Relaxed structures: β-Al0.25In0.25Ga1.5O3/β-Al1.5In0.5O3 on β-Al0.75In0.5Ga0.75O3(010)

Each layer is strained to the substrate's lattice, and an alloy is one ordered cell. In a superlattice, the layers' middles were held while the interfaces relaxed.

A superlattice of the two layers (Al25Ga20In11O84), relaxed in r2SCAN:
140
Lattice="5.843 0 0 -2.7852 12.1345 0 0 0 21.3029" pbc="T T T"
In 2.986 4.137 -0.001
In 0.061 8.038 0.044
O 2.882 10.294 0.004
Ga 1.317 1.783 1.506
O 1.518 3.851 1.541
O 4.397 4.038 1.518
Ga 0.072 5.007 1.531
Al 1.689 10.282 1.521
O -1.305 11.991 1.485
O 1.537 12.12 1.521
Ga 3.03 7.282 1.566
O 1.507 8.345 1.614
O -1.222 8.153 1.684
O 0.131 1.837 3.05
O 0.178 6.099 3.03
Ga -1.361 10.994 3.042
Ga 4.347 0.965 3.069
O 2.746 1.934 3.063
In 3.032 4.112 3.069
O 2.959 6.261 3.085
Ga 0.07 8.091 3.103
O 0.287 10.084 3.07
O 2.81 10.211 3.064
Ga 1.317 1.804 4.587
O 1.525 3.89 4.587
O 4.437 4.085 4.587
Ga 0.098 5.085 4.587
Ga 3.051 7.325 4.587
O -1.148 8.143 4.587
O 1.456 8.298 4.587
Al 1.644 10.212 4.587
O -1.319 11.999 4.587
O 1.521 12.061 4.587
Ga 4.34 0.954 6.116
O 0.122 1.834 6.116
O 2.749 1.948 6.116
In 3.04 4.145 6.116
O 0.194 6.119 6.116
O 2.995 6.304 6.116
Ga 0.06 8.076 6.116
O 0.279 10.063 6.116
O 2.806 10.16 6.116
Ga -1.375 10.974 6.116
O 1.516 3.881 7.639
O 4.439 4.078 7.646
Ga 3.053 7.313 7.643
O -1.138 8.11 7.628
O -1.311 12.011 7.64
Ga 1.305 1.803 7.657
Ga 0.094 5.093 7.67
O 1.464 8.302 7.65
Al 1.648 10.244 7.659
O 1.525 12.092 7.658
O 2.953 6.252 9.142
Ga 0.082 8.079 9.125
Ga 4.36 0.979 9.197
O 0.168 1.813 9.239
O 2.737 1.933 9.228
In 3.023 4.104 9.167
O 0.288 10.097 9.16
O 2.814 10.245 9.174
Ga -1.353 11.026 9.198
O 0.187 6.046 9.266
O -1.216 8.152 10.535
O 1.515 8.349 10.605
Al 1.345 1.779 10.73
O 1.462 3.818 10.69
O 4.419 4.117 10.693
Al 0.088 4.966 10.696
Ga 3.037 7.277 10.659
Al 1.687 10.3 10.713
O -1.293 12.044 10.742
O 4.325 0.012 10.76
Al 4.374 1.013 12.226
O 0.159 1.776 12.223
O 2.776 1.915 12.201
In 2.99 4.123 12.201
O 0.177 5.839 12.24
O 2.932 6.319 12.245
In 0.076 8.009 12.171
O 0.28 10.205 12.219
O 2.893 10.3 12.214
Al -1.329 11.082 12.229
O 4.338 0.086 13.735
Al 1.331 1.766 13.735
O 1.452 3.763 13.724
O 4.382 4.055 13.734
Al 0.059 4.885 13.734
Al 3.007 7.265 13.742
O -1.312 8.088 13.714
O 1.604 8.366 13.721
Al 1.715 10.353 13.735
O -1.285 12.034 13.728
Al 4.375 1.023 15.246
O 0.166 1.768 15.246
O 2.769 1.906 15.246
In 2.963 4.11 15.246
O 0.164 5.818 15.246
O 2.894 6.317 15.246
In 0.095 8.025 15.246
O 0.289 10.228 15.246
O 2.892 10.367 15.246
Al -1.317 11.111 15.246
O 4.336 0.098 16.76
Al 1.335 1.761 16.76
O 1.441 3.764 16.76
O 4.374 4.064 16.76
Al 0.052 4.888 16.76
Al 3.006 7.246 16.76
O -1.317 8.07 16.76
O 1.616 8.371 16.76
Al 1.723 10.374 16.76
O -1.278 12.037 16.76
Al 4.377 1.027 18.26
O 0.166 1.773 18.265
O 2.768 1.906 18.276
In 2.967 4.123 18.274
O 0.163 5.827 18.257
O 2.903 6.328 18.278
In 0.086 8.021 18.284
O 0.288 10.214 18.258
O 2.9 10.337 18.261
Al -1.317 11.096 18.266
O 4.334 0.033 19.722
Al 1.353 1.764 19.756
O 1.455 3.786 19.776
O 4.385 4.063 19.78
Al 0.059 4.891 19.763
Al 3.006 7.273 19.783
O -1.328 8.121 19.804
O 1.599 8.367 19.799
Al 1.723 10.328 19.772
O -1.293 12.022 19.785
O 0.169 1.824 21.239
O 0.173 5.894 21.216
Ga 4.359 1.002 21.283
O 2.732 1.939 21.25
O 2.943 6.327 21.281
O 0.28 10.209 21.3
Al -1.336 11.066 21.281
